Relaxed point defects in Ho3ONSe2 (C2/m)

Each is one defect in a periodic cell, named by the atoms that it adds and removes. Nearby atoms may have rearranged, and its site needn't be the most stable one. Unless it was free, the lattice is the bulk crystal's, which may come from another functional.

One interstitial Co atom (CoHo24N8O8Se16, charge +3, atomic moments summing to 3.6 μB), loosely relaxed in HSE06:
57
Lattice="-7.7005 5.7979 0.0339 -1.3624 3.8653 9.556 7.7005 9.6631 -0.0339" pbc="T T T"
Ho -1.682 1.923 0.438
Ho -1.68 5.867 0.469
Ho -1.673 9.644 0.503
Ho -1.717 13.392 0.462
O 0.479 1.908 1.21
O 0.374 5.716 1.273
O 0.422 9.639 1.307
O 0.334 13.589 1.28
Se -4.487 5.781 1.409
Se 3.155 7.704 1.388
Se -4.51 9.626 1.392
Se 3.077 11.603 1.399
N -1.654 7.696 1.756
N -1.689 11.577 1.751
N -1.64 3.475 2.281
N 6.033 10.057 2.251
Ho 0.626 3.883 2.413
Ho 0.431 7.707 2.427
Ho 0.393 11.569 2.429
Ho 0.578 15.427 2.398
Ho -3.31 7.734 3.065
Ho -3.377 11.558 3.097
Ho -3.651 3.885 3.225
Ho 4.022 9.618 3.177
Co 6.284 11.596 3.231
Se 1.441 5.764 4.444
Se 1.331 9.654 4.491
Se 1.379 13.528 4.49
Se -6.804 7.699 4.599
Se -2.732 13.516 5.037
Se -2.821 5.802 5.074
Se -2.762 9.627 5.055
Se 4.795 11.581 5.121
Ho 2.093 7.705 6.418
Ho -5.628 9.645 6.473
Ho 2.035 11.577 6.47
Ho 2.082 15.436 6.476
Ho -1.701 3.853 7.085
Ho -1.719 7.731 7.053
Ho -1.729 11.589 7.069
Ho -1.692 15.399 7.076
N 0.377 7.727 7.693
N 0.36 11.578 7.746
N 0.393 15.424 7.749
N -7.317 9.633 7.768
Se 3.275 9.642 8.077
Se -4.427 11.571 8.12
O -1.73 5.78 8.199
Se -4.412 7.719 8.197
O -1.744 9.659 8.224
O -1.728 13.508 8.227
Se 3.3 13.504 8.177
O -1.737 17.338 8.216
Ho 0.402 5.796 8.937
Ho 0.375 9.635 8.954
Ho 0.371 13.507 9.012
Ho 0.36 17.361 8.98

One interstitial Co atom (CoHo24N8O8Se16, charge +2, atomic moments summing to 2.8 μB), loosely relaxed in HSE06:
57
Lattice="-7.7005 5.7979 0.0339 -1.3624 3.8653 9.556 7.7005 9.6631 -0.0339" pbc="T T T"
Ho -1.691 1.923 0.48
Ho -1.675 5.785 0.538
Ho -1.685 9.646 0.519
Ho -1.704 13.465 0.517
O 0.476 1.915 1.262
O 0.407 5.76 1.283
O 0.415 9.641 1.304
O 0.37 13.547 1.278
Se -4.497 5.775 1.406
Se 3.156 7.711 1.388
Se -4.503 9.634 1.409
Se 3.091 11.593 1.397
N -1.655 7.684 1.776
N -1.685 11.595 1.768
N -1.632 3.603 2.104
N 6.046 9.938 2.091
Ho 0.59 3.898 2.409
Ho 0.439 7.719 2.438
Ho 0.407 11.567 2.438
Ho 0.552 15.401 2.396
Ho -3.326 7.711 3.071
Ho 4.134 9.623 3.137
Ho -3.374 11.578 3.108
Ho -3.545 3.882 3.17
Co 6.39 11.593 3.229
Se 1.429 5.776 4.458
Se 1.332 9.651 4.488
Se 1.381 13.518 4.476
Se -6.735 7.702 4.563
Se -2.812 5.793 5.088
Se -2.766 9.626 5.059
Se 4.829 11.586 5.097
Se -2.738 13.512 5.069
Ho 2.085 7.717 6.432
Ho -5.643 9.643 6.473
Ho 2.02 11.57 6.456
Ho 2.059 15.436 6.459
Ho -1.729 3.859 7.1
Ho -1.738 7.724 7.074
Ho -1.763 11.575 7.088
Ho -1.733 15.407 7.097
N 0.364 7.721 7.71
N 0.336 11.572 7.74
N 0.363 15.426 7.741
N -7.337 9.64 7.767
Se 3.253 9.66 8.097
Se -4.451 11.564 8.137
Se 3.26 13.504 8.137
O -1.73 5.781 8.217
Se -4.45 7.713 8.157
O -1.745 13.503 8.239
O -1.752 17.355 8.232
O -1.757 9.641 8.25
Ho 0.391 5.792 8.966
Ho 0.373 9.639 8.969
Ho 0.364 13.505 9.005
Ho 0.36 17.362 8.979

One interstitial Co atom (CoHo24N8O8Se16, charge +1, atomic moments summing to 1.9 μB), loosely relaxed in HSE06:
57
Lattice="-7.7005 5.7979 0.0339 -1.3624 3.8653 9.556 7.7005 9.6631 -0.0339" pbc="T T T"
Ho -1.71 1.94 0.565
Ho -1.71 5.799 0.565
Ho -1.736 9.643 0.606
Ho -1.724 13.537 0.604
O 0.417 1.972 1.269
O 0.398 5.802 1.32
O 0.392 9.66 1.335
O 0.416 13.499 1.287
Se -4.537 5.786 1.416
Se 3.1 7.725 1.429
Se 3.098 11.613 1.415
Se -4.599 9.652 1.482
N -1.704 3.865 1.825
N -1.708 7.72 1.849
N 6.025 9.678 1.837
N -1.716 11.598 1.837
Ho 0.505 15.466 2.3
Ho 0.394 3.87 2.453
Ho 0.397 7.727 2.473
Ho 0.383 11.59 2.456
Ho 4.247 9.677 3.05
Ho -3.388 3.86 3.104
Ho -3.406 7.717 3.118
Ho -3.412 11.598 3.13
Se 1.415 5.8 4.493
Se 1.408 9.678 4.489
Se 1.228 13.588 4.52
Se -6.537 7.647 4.56
Co -0.704 15.46 4.778
Se 5.076 11.533 5.036
Se -2.795 5.776 5.09
Se -2.796 9.658 5.091
Se -2.562 13.607 5.056
Ho 2.023 7.748 6.465
Ho -5.673 9.645 6.487
Ho 2.005 11.587 6.478
Ho 2.06 15.453 6.502
Ho -1.768 3.867 7.128
Ho -1.784 7.73 7.109
Ho -1.776 11.588 7.129
Ho -1.886 15.454 7.283
N 0.322 7.736 7.731
N 0.29 15.443 7.723
N -7.369 9.659 7.779
N 0.321 11.592 7.759
Se -4.487 11.6 8.129
Se 3.215 13.508 8.134
O -1.78 5.797 8.249
Se -4.484 7.731 8.157
Se 3.156 9.67 8.171
O -1.781 9.655 8.261
O -1.803 13.485 8.314
O -1.8 17.421 8.297
Ho 0.35 5.815 8.976
Ho 0.327 9.657 9.015
Ho 0.323 13.516 9.022
Ho 0.342 17.382 8.982

One interstitial Co atom (CoHo24N8O8Se16, atomic moments summing to 1 μB), loosely relaxed in HSE06:
57
Lattice="-7.7005 5.7979 0.0339 -1.3624 3.8653 9.556 7.7005 9.6631 -0.0339" pbc="T T T"
Ho -1.696 5.799 0.548
Ho -1.74 9.654 0.548
Ho -1.714 13.536 0.528
Ho -1.689 1.937 0.552
O 0.434 1.935 1.294
O 0.414 5.819 1.306
O 0.372 9.669 1.309
O 0.401 13.517 1.285
Se -4.577 5.802 1.429
Se 3.101 7.74 1.419
Se -4.594 9.654 1.434
Se 3.098 11.591 1.459
N 6.053 9.667 1.742
N -1.653 3.869 1.783
N -1.714 7.728 1.821
N -1.762 11.604 1.781
Ho 0.426 3.863 2.436
Ho 0.386 7.737 2.448
Ho 0.322 11.601 2.406
Ho 0.432 15.459 2.421
Ho -3.344 3.914 3.088
Ho -3.412 7.742 3.109
Ho 4.376 9.616 3.052
Ho -3.439 11.59 3.102
Co 2.7 11.568 3.926
Se 1.386 5.804 4.481
Se -6.361 7.718 4.526
Se 1.325 9.681 4.537
Se 1.369 13.515 4.512
Se 4.919 11.602 5.043
Se -2.745 5.816 5.082
Se -2.739 9.666 5.07
Se -2.706 13.509 5.068
Ho 2.054 7.731 6.455
Ho -5.652 9.653 6.473
Ho 2.049 15.458 6.458
Ho 2.08 11.599 6.566
Ho -1.756 3.87 7.105
Ho -1.754 7.729 7.107
Ho -1.751 11.595 7.118
Ho -1.761 15.453 7.108
N 0.349 7.723 7.73
N 0.34 15.456 7.739
N -7.354 9.658 7.762
N 0.314 11.599 7.809
Se -4.469 7.728 8.146
Se 3.239 9.639 8.141
Se -4.462 11.588 8.138
O -1.756 5.794 8.245
O -1.765 9.646 8.249
Se 3.243 13.563 8.15
O -1.76 17.391 8.237
O -1.779 13.535 8.256
Ho 0.359 5.795 8.986
Ho 0.344 9.66 9.007
Ho 0.331 13.538 9.023
Ho 0.352 17.388 8.992

One interstitial Co atom (CoHo24N8O8Se16, charge -1), relaxed in HSE06:
57
Lattice="-7.7005 5.7979 0.0339 -1.3624 3.8653 9.556 7.7005 9.6631 -0.0339" pbc="T T T"
Ho -1.709 1.931 0.568
Ho -1.705 5.791 0.564
Ho -1.724 9.662 0.56
Ho -1.71 13.539 0.56
O 0.429 1.938 1.299
O 0.409 5.817 1.306
O 0.388 9.65 1.303
O 0.407 13.533 1.296
Se -4.591 5.814 1.418
Se 3.096 7.719 1.403
Se -4.59 9.66 1.45
Se 3.083 11.593 1.409
N -1.663 3.866 1.782
N -1.709 7.731 1.833
N 6.041 9.672 1.755
N -1.737 11.598 1.801
Ho 0.404 3.86 2.436
Ho 0.401 11.597 2.421
Ho 0.414 15.459 2.435
Ho 0.399 7.74 2.452
Ho -3.393 3.918 3.118
Ho -3.414 7.723 3.113
Ho 4.315 9.614 3.088
Ho -3.414 11.608 3.107
Co 2.857 11.593 3.829
Se 1.36 5.796 4.489
Se -6.35 7.73 4.522
Se 1.403 9.705 4.488
Se 1.406 13.484 4.48
Se -2.745 5.826 5.104
Se -2.759 9.663 5.078
Se 4.924 11.601 5.079
Se -2.749 13.501 5.109
Ho 2.042 7.743 6.437
Ho 2.041 15.442 6.431
Ho -5.659 9.658 6.481
Ho 2.096 11.598 6.496
Ho -1.773 3.856 7.113
Ho -1.769 7.727 7.119
Ho -1.754 11.598 7.119
Ho -1.774 15.463 7.108
N 0.337 7.728 7.731
N 0.334 15.455 7.719
N -7.365 9.657 7.765
N 0.319 11.594 7.777
Se -4.483 7.725 8.14
Se 3.231 9.644 8.139
Se -4.475 11.597 8.139
Se 3.234 13.552 8.14
O -1.763 5.797 8.254
O -1.774 9.651 8.257
O -1.777 13.531 8.26
O -1.762 17.386 8.262
Ho 0.351 5.795 8.99
Ho 0.344 9.671 9
Ho 0.34 13.534 9.008
Ho 0.351 17.379 9.001

One interstitial Co atom (CoHo24N8O8Se16, charge +4, atomic moments summing to 2.8 μB), relaxed in HSE06:
57
Lattice="-7.7005 5.7979 0.0339 -1.3624 3.8653 9.556 7.7005 9.6631 -0.0339" pbc="T T T"
Ho -1.68 1.921 0.413
Ho -1.696 5.936 0.382
Ho -1.734 13.332 0.392
Ho -1.665 9.647 0.479
O 0.48 1.897 1.197
O 0.325 5.67 1.262
O 0.426 9.642 1.308
O 0.289 13.63 1.282
Se -4.459 5.76 1.419
Se 3.169 7.715 1.383
Se -4.508 9.614 1.386
Se 3.078 11.611 1.411
N -1.647 7.707 1.728
N -1.696 11.565 1.727
N -1.646 3.33 2.391
Ho 0.655 3.865 2.41
Ho 0.427 7.698 2.412
N 6.024 10.175 2.355
Ho 0.372 11.575 2.423
Ho 0.608 15.453 2.389
Ho -3.285 7.723 3.056
Ho -3.376 11.564 3.088
Ho 3.938 9.619 3.215
Ho -3.718 3.879 3.279
Co 6.274 11.583 3.354
Se 1.441 5.752 4.428
Se 1.307 9.672 4.488
Se 1.369 13.538 4.5
Se -6.843 7.698 4.633
Se -2.766 9.624 5.042
Se -2.709 13.534 5.003
Se -2.797 5.788 5.065
Se 4.747 11.579 5.169
Ho 2.084 7.708 6.394
Ho -5.617 9.647 6.468
Ho 2.032 11.578 6.487
Ho 2.107 15.439 6.498
Ho -1.716 7.736 7.035
Ho -1.706 11.602 7.036
Ho -1.685 3.854 7.085
Ho -1.658 15.389 7.06
N 0.377 7.728 7.679
N -7.304 9.635 7.77
N 0.367 11.58 7.756
N 0.417 15.427 7.76
Se 3.28 9.623 8.049
Se -4.422 11.592 8.089
O -1.725 5.783 8.196
Se -4.394 7.727 8.222
O -1.73 9.68 8.187
O -1.709 13.51 8.21
Se 3.318 13.502 8.202
O -1.717 17.322 8.197
Ho 0.41 5.801 8.928
Ho 0.372 9.626 8.949
Ho 0.378 13.508 9.021
Ho 0.359 17.369 8.987

One interstitial Fe atom (FeHo24N8O8Se16, charge +2, atomic moments summing to 3.7 μB), loosely relaxed in r2SCAN:
57
Lattice="-7.7005 5.7979 0.0339 -1.3624 3.8653 9.556 7.7005 9.6631 -0.0339" pbc="T T T"
Ho -1.691 1.927 0.436
Ho -1.673 5.785 0.532
Ho -1.684 9.639 0.514
Ho -1.712 13.456 0.508
O 0.48 1.912 1.222
O 0.41 5.746 1.282
O 0.412 9.638 1.313
O 0.356 13.572 1.288
Se -4.501 5.774 1.406
Se 3.147 7.705 1.391
Se -4.504 9.628 1.404
Se 3.064 11.594 1.389
N -1.666 7.677 1.779
N -1.691 11.591 1.765
N -1.638 3.583 2.131
N 6.022 9.986 2.14
Ho 0.605 3.891 2.41
Ho 0.429 7.711 2.439
Ho 0.398 11.576 2.443
Ho 0.553 15.425 2.412
Ho -3.335 7.708 3.084
Ho -3.38 11.576 3.108
Ho -3.59 3.861 3.189
Ho 4.072 9.625 3.153
Fe 6.277 11.604 3.188
Se 1.424 5.776 4.459
Se 1.308 9.643 4.49
Se 1.348 13.527 4.494
Se -6.696 7.713 4.578
Se -2.791 5.786 5.076
Se -2.73 9.635 5.051
Se -2.716 13.511 5.054
Se 4.775 11.575 5.152
Ho 2.103 7.717 6.424
Ho -5.628 9.627 6.463
Ho 2.036 11.571 6.452
Ho 2.074 15.456 6.452
Ho -1.712 3.847 7.078
Ho -1.717 7.722 7.056
Ho -1.74 11.577 7.087
Ho -1.717 15.414 7.087
N 0.383 7.722 7.703
N 0.356 11.578 7.747
N 0.38 15.427 7.74
N -7.32 9.63 7.764
Se 3.266 9.651 8.102
Se -4.432 11.558 8.127
Se 3.277 13.51 8.148
O -1.722 5.776 8.192
Se -4.422 7.72 8.167
O -1.747 9.638 8.245
O -1.738 13.507 8.236
O -1.743 17.354 8.24
Ho 0.405 5.786 8.952
Ho 0.384 9.64 8.967
Ho 0.368 13.512 9.016
Ho 0.368 17.361 8.989

One interstitial Fe atom (FeHo24N8O8Se16, charge +4, atomic moments summing to 3.7 μB), loosely relaxed in r2SCAN:
57
Lattice="-7.7005 5.7979 0.0339 -1.3624 3.8653 9.556 7.7005 9.6631 -0.0339" pbc="T T T"
Ho -1.696 5.929 0.379
Ho -1.738 13.334 0.374
Ho -1.683 1.923 0.465
Ho -1.669 9.644 0.474
O 0.483 1.898 1.222
O 0.331 5.682 1.255
O 0.427 9.64 1.305
O 0.292 13.618 1.261
Se -4.463 5.771 1.412
Se 3.165 7.701 1.378
Se -4.509 9.615 1.378
Se 3.076 11.613 1.405
N -1.653 7.706 1.731
N -1.697 11.566 1.723
N -1.633 3.33 2.413
Ho 0.652 3.887 2.409
Ho 0.425 7.699 2.414
N 6.037 10.182 2.378
Ho 0.375 11.575 2.421
Ho 0.602 15.427 2.385
Ho -3.29 7.738 3.063
Ho -3.376 11.548 3.087
Ho 3.952 9.614 3.188
Ho -3.706 3.883 3.256
Fe 6.328 11.585 3.456
Se 1.423 5.757 4.428
Se 1.299 9.663 4.488
Se 1.359 13.539 4.493
Se -6.812 7.698 4.633
Se -2.739 9.629 5.046
Se -2.691 13.526 4.99
Se -2.777 5.792 5.061
Se 4.705 11.578 5.175
Ho 2.087 7.693 6.385
Ho -5.604 9.662 6.468
Ho 2.028 11.585 6.473
Ho 2.132 15.43 6.496
Ho -1.715 7.728 7.039
Ho -1.708 11.601 7.033
Ho -1.648 15.383 7.038
Ho -1.682 3.869 7.084
N 0.384 7.726 7.68
N 0.428 15.422 7.746
N -7.295 9.639 7.769
N 0.368 11.583 7.755
Se 3.284 9.617 8.037
Se -4.413 11.594 8.092
O -1.725 5.782 8.213
Se -4.394 7.729 8.213
O -1.729 9.675 8.184
O -1.708 13.517 8.205
Se 3.32 13.504 8.199
O -1.715 17.324 8.17
Ho 0.416 5.802 8.938
Ho 0.379 9.63 8.95
Ho 0.384 13.51 9.024
Ho 0.368 17.362 8.979

One interstitial Fe atom (FeHo24N8O8Se16, atomic moments summing to 2.1 μB), loosely relaxed in r2SCAN:
57
Lattice="-7.7005 5.7979 0.0339 -1.3624 3.8653 9.556 7.7005 9.6631 -0.0339" pbc="T T T"
Ho -1.718 1.939 0.526
Ho -1.709 5.799 0.529
Ho -1.726 9.647 0.56
Ho -1.722 13.545 0.56
O 0.419 1.99 1.238
O 0.402 5.806 1.297
O 0.388 9.649 1.345
O 0.407 13.503 1.295
Se -4.531 5.791 1.417
Se 3.097 7.712 1.41
Se -4.594 9.65 1.448
Se 3.106 11.618 1.444
N -1.699 3.869 1.796
N -1.708 7.72 1.823
N 6.015 9.685 1.797
N -1.717 11.6 1.81
Ho 0.504 15.49 2.287
Ho 0.4 3.87 2.435
Ho 0.38 11.596 2.45
Ho 0.393 7.719 2.47
Ho -3.367 3.852 3.105
Ho -3.411 7.72 3.104
Ho 4.239 9.674 3.058
Ho -3.414 11.595 3.112
Se 1.392 5.797 4.475
Se -6.537 7.682 4.529
Se 1.398 9.682 4.48
Se 1.091 13.574 4.526
Fe -0.929 15.38 4.615
Se 5.096 11.544 4.999
Se -2.642 13.55 5.043
Se -2.79 5.792 5.067
Se -2.744 9.648 5.061
Ho 2.06 7.748 6.428
Ho -5.652 9.64 6.454
Ho 2.036 11.606 6.45
Ho 1.869 15.461 6.479
Ho -1.745 3.87 7.089
Ho -1.773 7.725 7.077
Ho -1.736 11.588 7.095
Ho -1.747 15.468 7.266
N 0.344 7.731 7.699
N 0.357 11.572 7.74
N -7.341 9.677 7.751
N 0.333 15.451 7.96
Se -4.479 7.718 8.112
Se 3.212 9.671 8.113
Se -4.459 11.596 8.104
Se 3.221 13.54 8.08
O -1.762 5.799 8.22
O -1.759 9.65 8.235
O -1.756 13.452 8.295
O -1.763 17.46 8.28
Ho 0.371 5.819 8.957
Ho 0.359 9.648 8.995
Ho 0.375 17.418 9.048
Ho 0.361 13.491 9.08

One interstitial Fe atom (FeHo24N8O8Se16, charge -2, atomic moments summing to 3.4 μB), loosely relaxed in r2SCAN:
57
Lattice="-7.7005 5.7979 0.0339 -1.3624 3.8653 9.556 7.7005 9.6631 -0.0339" pbc="T T T"
Ho -1.748 1.961 0.475
Ho -1.739 5.806 0.542
Ho -1.741 13.521 0.507
Ho -1.729 9.644 0.565
O 0.384 2.015 1.239
O 0.387 5.816 1.294
O 0.381 13.488 1.302
Se -4.585 5.8 1.441
Se 3.097 7.72 1.436
O 0.386 9.634 1.351
Se -4.609 9.67 1.448
Se 3.112 11.594 1.452
N 5.994 9.684 1.596
N -1.724 3.887 1.792
N -1.722 7.725 1.837
N -1.721 11.584 1.817
Ho 0.395 15.489 2.314
Ho 0.37 3.873 2.444
Ho 0.377 7.716 2.486
Ho 0.382 11.592 2.454
Ho 4.392 9.673 3.047
Ho -3.407 3.852 3.129
Ho -3.446 7.714 3.124
Ho -3.41 11.611 3.125
Se 1.354 5.798 4.487
Se -6.374 7.753 4.467
Se 1.412 9.654 4.483
Se 1.307 13.501 4.461
Fe -0.849 15.37 4.752
Se 5.059 11.563 5.029
Se -2.741 5.812 5.052
Se -2.7 9.642 5.051
Se -2.681 13.526 5.084
Ho 2.071 7.733 6.424
Ho 2.067 11.602 6.439
Ho 1.763 15.464 6.442
Ho -5.649 9.646 6.456
Ho -1.747 3.874 7.075
Ho -1.761 7.73 7.064
Ho -1.735 11.585 7.092
Ho -1.741 15.465 7.295
N 0.345 7.73 7.705
N 0.356 11.562 7.738
N -7.347 9.685 7.75
Se 3.202 13.566 8.034
N 0.316 15.453 8.024
Se -4.488 7.711 8.079
Se 3.211 9.651 8.118
Se -4.461 11.589 8.126
O -1.759 5.813 8.205
O -1.768 9.642 8.245
O -1.749 13.431 8.308
O -1.758 17.478 8.273
Ho 0.362 5.814 8.976
Ho 0.36 9.651 8.997
Ho 0.374 13.483 9.094
Ho 0.369 17.434 9.074

One interstitial Fe atom (FeHo24N8O8Se16, charge -4), loosely relaxed in r2SCAN:
57
Lattice="-7.7005 5.7979 0.0339 -1.3624 3.8653 9.556 7.7005 9.6631 -0.0339" pbc="T T T"
Ho -1.684 1.921 0.483
Ho -1.699 5.697 0.547
Ho -1.721 9.659 0.503
Ho -1.707 13.607 0.555
O 0.545 1.918 1.114
O 0.386 5.775 1.251
O 0.368 9.647 1.259
Se 3.002 11.587 1.322
O 0.361 13.557 1.272
Se -4.554 5.75 1.421
Se 3.115 7.756 1.379
Se -4.568 9.649 1.432
N -1.699 7.689 1.798
N -1.721 11.622 1.797
N -1.673 3.663 1.902
N 6.023 9.858 1.886
Ho 0.404 7.703 2.413
Ho 0.385 11.619 2.427
Ho 0.428 3.753 2.483
Ho 0.433 15.539 2.485
Ho -3.408 7.687 3.049
Ho 4.23 9.781 3.149
Ho -3.433 11.623 3.083
Ho -3.461 3.728 3.174
Fe 6.171 11.57 3.325
Se 1.309 5.801 4.423
Se 1.229 9.643 4.47
Se 1.23 13.504 4.462
Se -6.839 7.713 4.601
Se -2.794 9.635 5.039
Se -2.839 5.822 5.059
Se -2.786 13.511 5.072
Se 4.702 11.594 5.22
Ho 2.09 7.704 6.39
Ho -5.669 9.612 6.39
Ho 2.043 11.613 6.418
Ho 2.019 15.47 6.37
Ho -1.754 3.843 7.004
Ho -1.773 15.478 7.027
Ho -1.752 7.704 7.053
Ho -1.784 11.584 7.092
N 0.358 7.736 7.679
N -7.36 9.619 7.724
N 0.307 11.582 7.738
N 0.314 15.458 7.703
O -1.725 5.778 8.126
Se -4.443 7.715 8.125
Se 3.236 9.652 8.128
Se -4.44 11.555 8.134
Se 3.245 13.543 8.127
O -1.773 9.617 8.22
O -1.782 13.533 8.211
O -1.771 17.397 8.237
Ho 0.4 5.767 8.891
Ho 0.35 9.645 8.963
Ho 0.339 13.548 8.964
Ho 0.335 17.384 8.978

One interstitial Fe atom (FeHo24N8O8Se16, charge -3, atomic moments summing to 0.6 μB), loosely relaxed in r2SCAN:
57
Lattice="-7.7005 5.7979 0.0339 -1.3624 3.8653 9.556 7.7005 9.6631 -0.0339" pbc="T T T"
Ho -1.689 1.918 0.481
Ho -1.728 9.658 0.514
Ho -1.704 5.686 0.567
Ho -1.715 13.605 0.56
O 0.542 1.915 1.116
O 0.385 5.772 1.268
O 0.365 9.645 1.274
Se 3.003 11.59 1.325
O 0.356 13.558 1.283
Se -4.552 5.748 1.419
Se 3.11 7.753 1.377
Se -4.565 9.654 1.431
N -1.7 7.687 1.789
N -1.723 11.62 1.786
N -1.67 3.66 1.899
N 6.025 9.849 1.866
Ho 0.406 7.703 2.416
Ho 0.385 11.616 2.422
Ho 0.432 3.755 2.476
Ho 0.435 15.541 2.465
Ho -3.413 7.68 3.043
Ho 4.244 9.78 3.135
Ho -3.436 11.633 3.083
Ho -3.456 3.736 3.179
Fe 6.179 11.606 3.33
Se 1.345 5.803 4.426
Se 1.267 9.655 4.472
Se 1.273 13.5 4.454
Se -6.803 7.711 4.579
Se -2.786 9.637 5.029
Se -2.839 5.831 5.058
Se -2.767 13.504 5.071
Se 4.709 11.582 5.221
Ho 2.08 7.709 6.39
Ho -5.678 9.603 6.392
Ho 2.036 11.62 6.423
Ho 2.004 15.467 6.381
Ho -1.757 3.841 7
Ho -1.78 15.472 7.04
Ho -1.76 7.708 7.053
Ho -1.788 11.583 7.091
N 0.352 7.737 7.674
N -7.361 9.62 7.718
N 0.305 11.58 7.737
N 0.31 15.454 7.712
O -1.733 5.778 8.127
Se -4.456 7.717 8.122
Se 3.222 9.653 8.114
Se -4.46 11.559 8.117
Se 3.233 13.541 8.115
O -1.781 9.623 8.23
O -1.786 13.52 8.221
O -1.777 17.397 8.245
Ho 0.394 5.768 8.895
Ho 0.344 9.643 8.971
Ho 0.336 13.542 8.977
Ho 0.328 17.385 8.987

One interstitial Fe atom (FeHo24N8O8Se16, charge -1, atomic moments summing to 1.4 μB), relaxed in r2SCAN:
57
Lattice="-7.7005 5.7979 0.0339 -1.3624 3.8653 9.556 7.7005 9.6631 -0.0339" pbc="T T T"
Ho -1.736 1.926 0.482
Ho -1.714 5.726 0.547
Ho -1.733 9.655 0.512
Ho -1.729 13.571 0.559
O 0.464 1.924 1.22
O 0.397 5.787 1.258
O 0.369 9.644 1.273
Se 3.015 11.587 1.319
O 0.373 13.535 1.271
Se -4.555 5.769 1.408
Se 3.102 7.738 1.377
Se -4.559 9.645 1.424
N -1.7 7.693 1.788
N -1.725 11.611 1.785
N -1.665 3.721 1.921
N 6.023 9.798 1.89
Ho 0.487 3.868 2.411
Ho 0.403 7.72 2.423
Ho 0.38 11.588 2.421
Ho 0.482 15.439 2.405
Ho -3.499 3.765 3.121
Ho -3.386 7.69 3.059
Ho 4.191 9.745 3.086
Ho -3.427 11.617 3.094
Fe 6.275 11.588 3.23
Se 1.359 5.791 4.434
Se 1.327 13.516 4.444
Se 1.278 9.655 4.473
Se -6.838 7.72 4.563
Se -2.807 5.783 5.047
Se -2.816 9.634 5.038
Se -2.748 13.544 5.051
Se 4.796 11.583 5.152
Ho 2.066 7.701 6.414
Ho -5.682 9.621 6.431
Ho 2.006 11.611 6.428
Ho 2.014 15.47 6.402
Ho -1.768 3.861 7.078
Ho -1.767 7.714 7.054
Ho -1.805 11.578 7.08
Ho -1.781 15.449 7.09
N 0.34 7.726 7.693
N 0.296 11.58 7.72
N 0.315 15.447 7.714
N -7.372 9.64 7.752
Se -4.461 7.717 8.133
Se 3.219 9.667 8.095
Se -4.466 11.562 8.126
Se 3.227 13.532 8.1
O -1.752 5.791 8.188
O -1.785 9.628 8.229
O -1.79 13.519 8.226
O -1.787 17.385 8.253
Ho 0.372 5.784 8.947
Ho 0.344 9.651 8.959
Ho 0.336 13.525 8.974
Ho 0.339 17.375 8.974

One interstitial Fe atom (FeHo24N8O8Se16, charge +1, atomic moments summing to 2.8 μB), loosely relaxed in r2SCAN:
57
Lattice="-7.7005 5.7979 0.0339 -1.3624 3.8653 9.556 7.7005 9.6631 -0.0339" pbc="T T T"
Ho -1.695 1.916 0.47
Ho -1.694 9.648 0.535
Ho -1.677 5.738 0.569
Ho -1.698 13.536 0.566
O 0.485 1.913 1.25
O 0.418 5.768 1.29
O 0.41 9.642 1.306
O 0.396 13.533 1.289
Se -4.518 5.774 1.408
Se 3.131 7.714 1.4
Se -4.521 9.64 1.416
Se 3.079 11.583 1.393
N -1.674 7.683 1.792
N -1.694 11.606 1.784
N -1.648 3.662 2
N 6.038 9.844 1.966
Ho 0.55 3.87 2.42
Ho 0.424 7.714 2.444
Ho 0.401 11.575 2.443
Ho 0.53 15.421 2.413
Ho -3.355 7.708 3.077
Ho 4.183 9.647 3.124
Ho -3.384 11.587 3.109
Ho -3.509 3.85 3.162
Fe 6.344 11.587 3.201
Se 1.414 5.78 4.462
Se 1.328 9.647 4.493
Se 1.365 13.509 4.478
Se -6.685 7.705 4.569
Se -2.774 5.798 5.075
Se -2.751 9.631 5.06
Se 4.835 11.573 5.121
Se -2.716 13.518 5.073
Ho 2.091 7.708 6.436
Ho 2.037 11.576 6.446
Ho 2.054 15.435 6.443
Ho -5.641 9.645 6.461
Ho -1.724 3.852 7.092
Ho -1.721 7.721 7.074
Ho -1.755 11.573 7.102
Ho -1.739 15.426 7.112
N 0.378 7.723 7.718
N 0.346 11.573 7.744
N 0.363 15.431 7.741
N -7.328 9.635 7.764
Se -4.439 7.715 8.135
Se 3.254 9.66 8.115
Se -4.439 11.559 8.147
Se 3.257 13.51 8.121
O -1.724 5.779 8.202
O -1.754 13.506 8.249
O -1.758 9.631 8.258
O -1.755 17.374 8.254
Ho 0.398 5.785 8.964
Ho 0.374 9.644 8.983
Ho 0.365 13.509 9.007
Ho 0.367 17.365 8.989

One interstitial Fe atom (FeHo24N8O8Se16, charge +3, atomic moments summing to 4.5 μB), loosely relaxed in r2SCAN:
57
Lattice="-7.7005 5.7979 0.0339 -1.3624 3.8653 9.556 7.7005 9.6631 -0.0339" pbc="T T T"
Ho -1.725 13.387 0.438
Ho -1.689 1.924 0.5
Ho -1.688 5.865 0.457
Ho -1.681 9.644 0.491
O 0.483 1.907 1.238
O 0.372 5.734 1.261
O 0.42 9.639 1.303
O 0.331 13.57 1.257
Se -4.488 5.788 1.399
Se 3.153 7.694 1.38
Se -4.511 9.626 1.388
Se 3.079 11.601 1.398
N -1.695 11.576 1.747
N -1.661 7.697 1.754
N -1.632 3.464 2.296
N 6.043 10.069 2.272
Ho 0.619 3.912 2.403
Ho 0.428 7.713 2.428
Ho 0.391 11.568 2.43
Ho 0.571 15.397 2.384
Ho -3.315 7.737 3.07
Ho -3.38 11.551 3.102
Ho -3.64 3.9 3.201
Ho 4.035 9.603 3.155
Fe 6.353 11.595 3.375
Se 1.414 5.769 4.44
Se 1.319 9.653 4.488
Se 1.364 13.526 4.476
Se -6.75 7.701 4.586
Se -2.709 13.512 5.027
Se -2.796 5.801 5.072
Se -2.739 9.624 5.055
Se 4.728 11.585 5.14
Ho 2.09 7.697 6.405
Ho -5.621 9.662 6.47
Ho 2.026 11.587 6.462
Ho 2.103 15.419 6.473
Ho -1.709 3.871 7.09
Ho -1.725 7.721 7.056
Ho -1.735 11.587 7.06
Ho -1.689 15.393 7.058
N 0.377 7.724 7.692
N 0.355 11.58 7.745
N 0.398 15.422 7.735
N -7.316 9.639 7.764
Se 3.269 9.636 8.065
Se -4.428 11.575 8.119
O -1.733 5.782 8.22
Se -4.421 7.72 8.184
O -1.746 9.656 8.217
O -1.728 13.513 8.218
Se 3.295 13.504 8.182
O -1.737 17.338 8.192
Ho 0.402 5.798 8.953
Ho 0.378 9.638 8.955
Ho 0.375 13.509 9.015
Ho 0.366 17.357 8.972
